Relaxed crystal structures

MgIn2Te4 (R-3m), relaxed in r2SCAN+rVV10:
{"group": "R-3m", "cell": {"a": 4.388, "c": 42.742}, "sites": [["Mg", "3a", 0, 0, 0], ["In", "6c", 0, 0, 0.431], ["Te", "6c", 0, 0, 0.3677], ["Te", "6c", 0, 0, 0.7952]]}

MgGa2Te4 (R-3m), relaxed in r2SCAN+rVV10:
{"group": "R-3m", "cell": {"a": 4.224, "c": 41.46}, "sites": [["Mg", "3a", 0, 0, 0], ["Ga", "6c", 0, 0, 0.431], ["Te", "6c", 0, 0, 0.37], ["Te", "6c", 0, 0, 0.7927]]}

CaIn2Te4 (I422), relaxed in r2SCAN+rVV10:
{"group": "I422", "cell": {"a": 8.177, "c": 7.057}, "sites": [["Ca", "2a", 0, 0, 0], ["In", "4c", 0, 0.5, 0], ["Te", "8j", 0.189, 0.689, 0.25]]}

MgInGaTe4 (R3m), relaxed in r2SCAN+rVV10:
{"group": "R3m", "cell": {"a": 4.304, "c": 42.147}, "sites": [["Mg", "3a", 0, 0, 0], ["Ga", "3a", 0, 0, 0.4289], ["In", "3a", 0, 0, 0.5671], ["Te", "3a", 0, 0, 0.3689], ["Te", "3a", 0, 0, 0.7895], ["Te", "3a", 0, 0, 0.6312], ["Te", "3a", 0, 0, 0.2015]]}

KNaTe5 (Cmcm), relaxed in r2SCAN+rVV10:
{"group": "Cmcm", "cell": {"a": 8.646, "b": 11.978, "c": 9.428}, "sites": [["Na", "4c", 0, 0.4729, 0.25], ["K", "4c", 0, 0.8095, 0.25], ["Te", "4c", 0, 0.1227, 0.25], ["Te", "16h", 0.257, 0.1143, 0.0314]]}

ZnSc2Te4 (Fd-3m), relaxed in r2SCAN+rVV10:
{"group": "Fd-3m", "origin": 2, "cell": {"a": 11.831}, "sites": [["Zn", "8a", 0.125, 0.125, 0.125], ["Sc", "16d", 0.5, 0.5, 0.5], ["Te", "32e", 0.2536, 0.2536, 0.2536]]}

LuZnScTe4 (Imma), relaxed in r2SCAN+rVV10:
{"group": "Imma", "cell": {"a": 8.454, "b": 8.463, "c": 11.963}, "sites": [["Zn", "4e", 0, 0.25, 0.1246], ["Sc", "4b", 0, 0, 0.5], ["Lu", "4d", 0.25, 0.25, 0.75], ["Te", "8h", 0, -0.0012, 0.2558], ["Te", "8i", 0.2594, 0.25, 0.0002]]}

LuZnScTe4 (C2/m), relaxed in r2SCAN+rVV10:
{"group": "C2/m", "cell": {"a": 14.636, "b": 8.424, "c": 6.94, "beta": 90.09}, "sites": [["Lu", "2b", 0, 0.5, 0], ["Lu", "2c", 0, 0, 0.5], ["Sc", "4e", 0.25, 0.25, 0], ["Zn", "4i", 0.3304, 0, 0.6028], ["Te", "4i", 0.3298, 0, 0.2296], ["Te", "4i", 0.834, 0, 0.2393], ["Te", "8j", 0.0868, 0.2486, 0.2481]]}
